Relaxed crystal structures

USnTe4 (P2/m), relaxed in r2SCAN+rVV10:
{"group": "P2/m", "cell": {"a": 7.437, "b": 4.164, "c": 6.779, "beta": 89.27}, "sites": [["U", "1a", 0, 0, 0], ["Sn", "1e", 0.5, 0.5, 0], ["Te", "2m", 0.3299, 0, 0.2586], ["Te", "2n", 0.8338, 0.5, 0.2679]]}

In2CrTe4 (P-3m1), relaxed in optB86b-vdW:
{"group": "P-3m1", "cell": {"a": 4.292, "c": 14.353}, "sites": [["In", "2d", "1/3", "2/3", 0.2916], ["Cr", "1a", 0, 0, 0], ["Te", "2d", "1/3", "2/3", 0.0942], ["Te", "2d", "1/3", "2/3", 0.6092]]}

Gd2C (R-3m), relaxed in optB86b-vdW:
{"group": "R-3m", "cell": {"a": 3.614, "c": 18.354}, "sites": [["Gd", "6c", 0, 0, 0.2596], ["C", "3a", 0, 0, 0]]}
